Relaxed crystal structures

Li5GeAs3 (C2/c), relaxed in r2SCAN+rVV10:
{"group": "C2/c", "cell": {"a": 13.318, "b": 6.007, "c": 8.574, "beta": 108.29}, "sites": [["Li", "4e", 0, 0.2493, 0.25], ["Li", "8f", 0.1622, 0.2544, 0.5705], ["Li", "8f", 0.1667, 0.255, 0.0864], ["Ge", "4e", 0, 0.7368, 0.25], ["As", "4a", 0, 0, 0], ["As", "8f", 0.1605, 0.4782, 0.8236]]}

LiGe (I41/a), relaxed in r2SCAN+rVV10:
{"group": "I4_1/a", "origin": 2, "cell": {"a": 9.712, "c": 5.729}, "sites": [["Li", "16f", 0.0794, 0.1146, 0.4269], ["Ge", "16f", 0.107, 0.0519, 0.8906]]}

Li2AuGe (F-43m), relaxed in r2SCAN+rVV10:
{"group": "F-43m", "cell": {"a": 6.15}, "sites": [["Li", "4a", 0, 0, 0], ["Li", "4c", 0.25, 0.25, 0.25], ["Au", "4b", 0.5, 0.5, 0.5], ["Ge", "4d", 0.75, 0.75, 0.75]]}

Li2CuGe (F-43m), relaxed in r2SCAN+rVV10:
{"group": "F-43m", "cell": {"a": 5.889}, "sites": [["Li", "4a", 0, 0, 0], ["Li", "4c", 0.25, 0.25, 0.25], ["Cu", "4b", 0.5, 0.5, 0.5], ["Ge", "4d", 0.75, 0.75, 0.75]]}

Li2ZnGe3 (P3m1), relaxed in r2SCAN+rVV10:
{"group": "P3m1", "cell": {"a": 4.149, "c": 6.765}, "sites": [["Li", "1a", 0, 0, 0], ["Li", "1a", 0, 0, 0.4145], ["Zn", "1b", "1/3", "2/3", 0.1606], ["Ge", "1b", "1/3", "2/3", 0.7746], ["Ge", "1c", "2/3", "1/3", 0.2486], ["Ge", "1c", "2/3", "1/3", 0.6307]]}

Li2PdGe (F-43m), relaxed in r2SCAN+rVV10:
{"group": "F-43m", "cell": {"a": 6.002}, "sites": [["Li", "4a", 0, 0, 0], ["Li", "4c", 0.25, 0.25, 0.25], ["Pd", "4b", 0.5, 0.5, 0.5], ["Ge", "4d", 0.75, 0.75, 0.75]]}

Li4Ce3Ge4 (Immm), relaxed in r2SCAN+rVV10:
{"group": "Immm", "cell": {"a": 4.443, "b": 6.828, "c": 14.652}, "sites": [["Li", "8l", 0, 0.3101, 0.3293], ["Ce", "2a", 0, 0, 0], ["Ce", "4j", 0.5, 0, 0.3672], ["Ge", "4h", 0, 0.1839, 0.5], ["Ge", "4i", 0, 0, 0.2129]]}

LiYGe (P-62m), relaxed in r2SCAN+rVV10:
{"group": "P-62m", "cell": {"a": 7.06, "c": 4.225}, "sites": [["Li", "3f", 0.2327, 0, 0], ["Y", "3g", 0.5772, 0, 0.5], ["Ge", "1b", 0, 0, 0.5], ["Ge", "2c", "1/3", "2/3", 0]]}

Li2Cu3Ge (R-3m), relaxed in r2SCAN+rVV10:
{"group": "R-3m", "cell": {"a": 4.907, "c": 11.755}, "sites": [["Li", "6c", 0, 0, 0.3731], ["Cu", "9d", 0.5, 0, 0.5], ["Ge", "3a", 0, 0, 0]]}

LiYGe (F-43m), relaxed in r2SCAN+rVV10:
{"group": "F-43m", "cell": {"a": 6.578}, "sites": [["Li", "4a", 0, 0, 0], ["Y", "4b", 0.5, 0.5, 0.5], ["Ge", "4c", 0.25, 0.25, 0.25]]}
